Relaxed surfaces of La2CuIn (Fm-3m)

Miller indices refer to the conventional cell with roughly a = 7.5 Å. A slab's termination, or an adsorbate's site, needn't be the most stable one. Unless it was free, the lattice is the bulk crystal's, which may come from another functional.

A (110) slab (6 Cu, 6 In and 12 La atoms), relaxed in PBEsol with the first 8 atoms held:
24
Lattice="5.337 0 0 0 7.5476 0 0 0 28.9825" pbc="T T F"
In 0 0 13.157
La 2.668 1.887 13.157
Cu 0 3.774 13.157
La 2.668 5.661 13.157
Cu 2.668 0 15.825
La 0 1.887 15.825
In 2.668 3.774 15.825
La 0 5.661 15.825
In 0 0 7.753
La 2.668 1.944 7.755
La 2.668 5.603 7.755
Cu 0 3.774 8.345
Cu 2.668 0 9.899
In 2.668 3.774 10.401
La 0 1.847 10.555
La 0 5.701 10.555
La 2.668 1.927 18.428
La 2.668 5.62 18.428
In 0 0 18.582
Cu 0 3.774 19.084
Cu 2.668 0 20.638
La 0 1.83 21.227
In 2.668 3.774 21.229
La 0 5.718 21.227

A (111) slab (8 Cu, 8 In and 16 La atoms), relaxed in PBEsol with the first 18 atoms held:
32
Lattice="5.337 0 0 0 9.2439 0 0 0 33.0705" pbc="T T F"
Cu 2.668 1.541 12.178
Cu 0 6.163 12.178
La 0 0 13.267
La 2.668 4.622 13.267
In 0 3.081 14.356
In 2.668 7.703 14.356
La 2.668 1.541 15.446
La 0 6.163 15.446
Cu 0 0 16.535
Cu 2.668 4.622 16.535
La 0 3.081 17.625
La 2.668 7.703 17.625
In 2.668 1.541 18.714
In 0 6.163 18.714
La 0 0 19.803
La 2.668 4.622 19.803
Cu 0 3.081 20.893
Cu 2.668 7.703 20.893
Cu 0 3.107 8.591
La 2.668 1.517 8.882
La 0 6.176 9.066
In 2.668 4.556 9.716
In 0 0.068 9.864
La 0 3.138 11.247
La 2.668 7.622 11.158
La 2.668 1.484 21.823
La 0 6.244 21.913
In 2.668 4.554 23.206
In 0 0.066 23.355
La 2.668 7.69 24.005
La 0 3.105 24.189
Cu 2.668 1.515 24.48

A (331) slab (7 Cu, 7 In and 14 La atoms), relaxed in PBEsol with the first 10 atoms held:
28
Lattice="5.337 0 0 2.6685 11.6317 0 0 0 27.3279" pbc="T T F"
In 5.337 8.571 11.716
La 2.668 6.734 12.149
Cu 5.337 4.898 12.582
La 2.668 3.061 13.015
In 5.337 1.224 13.448
La 5.337 11.019 13.88
Cu 2.668 9.183 14.313
La 5.337 7.346 14.746
In 2.668 5.51 15.179
La 5.337 3.673 15.612
La 2.667 1.635 8.184
In 2.667 11.508 8.173
La 5.336 9.636 8.655
La 5.336 6.168 9.565
Cu 2.666 8.063 9.556
In 2.667 4.349 9.857
La 5.336 2.469 10.494
Cu 2.669 0.133 10.715
La 2.669 10.451 11.295
La 2.667 11.555 16.298
Cu 2.667 1.675 16.669
In 5.336 9.739 17.19
Cu 5.337 6.011 17.34
La 2.668 7.878 17.43
La 2.669 4.199 18.16
In 5.338 2.231 18.675
Cu 2.67 10.676 18.801
La 2.67 0.476 19.268

A (321) slab (11 Cu, 11 In and 22 La atoms), relaxed in PBEsol with the first 12 atoms held:
44
Lattice="9.2439 0 0 3.0813 11.5292 0 0 0 25.726" pbc="T T F"
In 4.622 2.471 11.854
La 3.081 5.353 11.854
Cu 10.785 8.235 11.854
La 9.244 11.117 11.854
La 1.541 2.059 12.863
In 9.244 4.941 12.863
La 7.703 7.823 12.863
Cu 6.163 10.706 12.863
Cu 7.703 1.647 13.872
La 6.163 4.529 13.872
In 4.622 7.412 13.872
La 3.081 10.294 13.872
La 5.955 7.285 7.626
In 7.186 4.199 7.889
La 9.139 1.608 8.037
Cu 4.227 9.91 8.483
In 3.04 6.998 8.742
La 4.197 3.949 8.907
La 10.577 9.726 8.892
Cu 6.28 1.333 9.238
La 3.203 0.324 9.741
La 9.327 5.993 9.729
In 7.633 8.864 9.746
Cu 1.517 2.947 10.129
Cu 6.192 6.023 10.131
In 0.043 0.102 10.8
La 7.638 3.066 10.937
La 4.612 8.704 11.016
La 4.632 1.178 14.71
La 10.85 6.816 14.789
In 9.201 9.78 14.925
Cu 3.052 3.859 15.595
Cu 7.727 6.935 15.597
In 1.611 1.018 15.98
La 9.161 3.889 15.997
La 6.041 9.559 15.985
Cu 2.964 8.549 16.488
La 7.91 0.156 16.834
La 5.047 5.934 16.819
In 6.204 2.884 16.984
Cu 8.098 11.502 17.243
La 9.349 8.274 17.689
In 2.058 5.683 17.837
La 3.288 2.597 18.1
